Relaxed crystal structures

KZnBe3F9 (P-6c2), relaxed in r2SCAN+rVV10:
{"group": "P-6c2", "cell": {"a": 6.532, "c": 9.592}, "sites": [["K", "2a", 0, 0, 0], ["Zn", "2c", "1/3", "2/3", 0], ["Be", "6k", 0.446, 0.0554, 0.25], ["F", "6k", 0.4227, 0.2842, 0.25], ["F", "12l", 0.0823, 0.4073, 0.1177]]}

RbBe2(BO3)F2 (R32), relaxed in r2SCAN+rVV10:
{"group": "R32", "cell": {"a": 4.441, "c": 19.187}, "sites": [["Rb", "3a", 0, 0, 0], ["Be", "6c", 0, 0, 0.1959], ["B", "3b", 0, 0, 0.5], ["O", "9e", 0.3088, 0, 0.5], ["F", "6c", 0, 0, 0.2752]]}

SrBeF4 (P21/c), relaxed in r2SCAN+rVV10:
{"group": "P2_1/c", "cell": {"a": 5.242, "b": 8.216, "c": 8.533, "beta": 128.02}, "sites": [["Sr", "4e", 0.0462, 0.1886, 0.3371], ["Be", "4e", 0.4347, 0.5495, 0.6847], ["F", "4e", 0.1977, 0.0897, 0.6789], ["F", "4e", 0.2414, 0.6816, 0.5268], ["F", "4e", 0.3119, 0.5524, 0.8097], ["F", "4e", 0.4103, 0.1216, 0.105]]}

BeAl2O4 (Pnma), relaxed in r2SCANh:
{"group": "Pnma", "cell": {"a": 9.377, "b": 5.458, "c": 4.411}, "sites": [["Be", "4c", 0.0925, 0.25, 0.4326], ["Al", "4a", 0, 0, 0], ["Al", "4c", 0.2725, 0.25, 0.9948], ["O", "4c", 0.0903, 0.25, 0.7867], ["O", "4c", 0.4332, 0.25, 0.2411], ["O", "8d", 0.1632, 0.0157, 0.2566]]}
